Relaxed structures: Pnma GdGaO3(001) on P21/c LaTaO4(001)

1 cell of GdGaO3(001) on 1 of LaTaO4(001), with [100] along [010]; the film is strained by +0.6% and +0.5% in the plane and −0.3% along its normal. The learned potential PET-MAD placed the film on the substrate, for up to three pairs of terminations. DFT then relaxed up to 6 Å on each side of the interface, with the rest of the substrate held and the rest of the film rigid, and the same atoms of each slab alone.

The interface (14 Ga, 14 Gd, 10 La, 82 O and 10 Ta atoms), relaxed in r2SCAN+rVV10:
130
Lattice="5.5612 0 0 0 7.6174 0 0 0 50.4" pbc="T T F"
O 4.674 6.213 6.767
La 1.226 5.047 7.146
O 2.657 2.759 7.328
O 0.158 3.07 7.627
O 2.252 7.516 7.705
Ta 1.396 1.602 8.061
Ta 4.119 6.748 8.444
O 5.136 0.768 8.568
O 2.813 5.225 8.833
O 5.516 5.518 9.088
La 4.088 3.267 9.319
O 1.989 1.871 9.799
O 3.739 7.113 10.583
La 1.544 5.932 10.885
O 0.052 3.439 11.172
O 2.677 3.899 11.437
O 0.508 0.638 11.767
Ta 1.48 2.319 11.752
O 3.252 1.579 12.375
Ta 4.26 7.521 12.445
O 5.469 5.933 12.689
O 2.836 6.33 12.928
La 4.29 3.959 13.24
O 0.921 2.684 13.578
O 4.64 0.298 14.371
La 1.271 6.64 14.709
O 2.725 4.269 15.02
O 0.092 4.666 15.26
Ta 1.301 3.078 15.503
O 2.31 1.403 15.574
O 5.09 2.352 16.197
Ta 4.082 0.676 16.267
O 2.873 6.706 16.511
O 5.506 7.103 16.75
La 4.052 4.732 17.062
O 1.86 3.456 17.4
O 3.702 1.071 18.193
La 1.509 7.413 18.531
O 0.056 5.042 18.843
O 2.689 5.439 19.082
Ta 1.479 3.851 19.325
O 0.471 2.175 19.396
O 3.26 3.126 20.049
Ta 4.261 1.449 20.104
O 5.466 7.494 20.321
O 2.825 0.284 20.588
La 4.304 5.493 20.852
O 0.873 4.194 21.194
O 4.662 1.777 22.092
La 1.28 0.592 22.371
O 2.691 5.758 22.59
O 0.086 6.244 22.841
Ta 1.267 4.578 23.148
O 2.314 2.961 23.205
O 5.018 3.89 23.795
O 2.955 0.6 24.015
Ta 4.059 2.164 23.968
La 4.011 6.15 24.499
O 0.001 1.209 24.781
O 1.7 5.082 24.968
O 3.286 2.693 25.84
O 2.893 7.198 26.464
Gd 1.558 1.283 26.587
O 4.408 5.085 26.729
Gd 2.097 5.075 27.123
Ga 4.53 3.114 27.171
Ga 4.466 6.996 27.455
O 4.922 1.211 27.65
O 0.731 3.41 27.883
O 0.631 6.485 28.146
O 3.434 3.457 28.681
O 3.479 6.551 28.977
O 1.963 1.204 29.072
Ga 1.747 3.055 29.634
Gd 4.91 4.954 29.653
Ga 1.724 6.967 29.703
Gd 4.142 1.214 29.852
O 1.567 4.973 30.186
O 0.074 2.738 30.714
O 0.091 7.34 30.784
O 2.849 2.707 31.288
O 2.805 7.342 31.365
O 4.324 5.032 31.793
Gd 1.357 1.224 32.238
Ga 4.496 3.128 32.34
Ga 4.496 6.937 32.341
Gd 2.074 5.032 32.445
O 4.668 1.224 32.888
O 0.59 3.565 33.396
O 0.59 6.499 33.398
O 3.371 3.567 33.919
O 3.37 6.498 33.918
O 1.888 1.223 34.427
Gd 4.854 5.032 34.871
Ga 1.716 3.129 34.974
Ga 1.716 6.936 34.975
Gd 4.138 1.223 35.078
O 1.544 5.032 35.522
O 0.06 2.691 36.03
O 0.061 7.374 36.031
O 2.842 2.69 36.551
O 2.841 7.375 36.553
O 4.324 5.032 37.061
Gd 1.357 1.224 37.505
Ga 4.496 3.128 37.608
Ga 4.496 6.937 37.609
Gd 2.074 5.032 37.712
O 4.668 1.224 38.156
O 0.59 3.565 38.664
O 0.59 6.499 38.665
O 3.357 3.573 39.178
O 3.357 6.491 39.178
O 1.92 1.224 39.679
Gd 4.844 5.032 40.119
Ga 1.721 3.125 40.238
Ga 1.72 6.941 40.238
Gd 4.102 1.222 40.373
O 1.479 5.032 40.795
O 0.006 2.766 41.122
O 0.004 7.293 41.122
O 2.85 2.737 41.843
O 2.847 7.326 41.843
O 4.167 5.034 42.604
Ga 4.653 3.106 42.777
Ga 4.653 6.961 42.78
Gd 1.349 1.226 42.861
Gd 1.867 5.036 42.928
O 4.616 1.223 43.233
O 0.76 3.305 43.676
O 0.76 6.76 43.678

The strained slab of Pnma GdGaO3(001) alone (14 Ga, 14 Gd and 42 O atoms), relaxed in r2SCAN+rVV10:
70
Lattice="5.5612 0 0 0 7.6174 0 0 0 30.72" pbc="T T F"
O 2.612 2.972 6.607
O 2.612 7.124 6.607
O 4.302 5.048 7.108
Gd 1.474 1.239 7.379
Ga 4.255 3.163 7.529
Gd 1.986 5.048 7.458
Ga 4.255 6.933 7.529
O 4.703 1.239 7.726
O 0.481 3.493 8.459
O 0.481 6.603 8.459
O 3.319 3.477 9.178
O 3.319 6.619 9.178
O 1.833 1.239 9.561
Gd 4.789 5.048 9.953
Ga 1.622 3.145 10.09
Ga 1.622 6.951 10.09
Gd 4.072 1.239 10.18
O 1.454 5.048 10.581
O 5.543 2.732 11.133
O 5.543 7.364 11.134
O 2.746 2.73 11.692
O 2.746 7.366 11.692
O 4.243 5.048 12.166
Gd 1.276 1.239 12.611
Ga 4.415 3.143 12.713
Ga 4.415 6.952 12.714
Gd 1.993 5.048 12.818
O 4.587 1.239 13.261
O 0.509 3.581 13.769
O 0.509 6.515 13.771
O 3.29 3.582 14.292
O 3.289 6.514 14.291
O 1.807 1.239 14.8
Gd 4.773 5.048 15.244
Ga 1.635 3.144 15.347
Ga 1.635 6.951 15.348
Gd 4.057 1.239 15.451
O 1.463 5.048 15.895
O 5.54 2.706 16.403
O 5.541 7.39 16.404
O 2.761 2.705 16.924
O 2.76 7.39 16.926
O 4.243 5.048 17.434
Gd 1.276 1.239 17.878
Ga 4.415 3.143 17.981
Ga 4.415 6.952 17.982
Gd 1.993 5.048 18.085
O 4.587 1.239 18.529
O 0.509 3.581 19.037
O 0.509 6.515 19.038
O 3.276 3.589 19.551
O 3.276 6.506 19.551
O 1.839 1.24 20.052
Gd 4.763 5.048 20.492
Ga 1.64 3.14 20.611
Ga 1.639 6.957 20.611
Gd 4.021 1.238 20.747
O 1.398 5.047 21.168
O 5.486 2.782 21.495
O 5.484 7.309 21.495
O 2.769 2.752 22.216
O 2.766 7.342 22.216
O 4.086 5.049 22.977
Gd 1.268 1.241 23.234
Ga 4.572 3.121 23.15
Ga 4.572 6.976 23.153
Gd 1.786 5.051 23.301
O 4.535 1.239 23.607
O 0.679 3.321 24.049
O 0.679 6.775 24.051
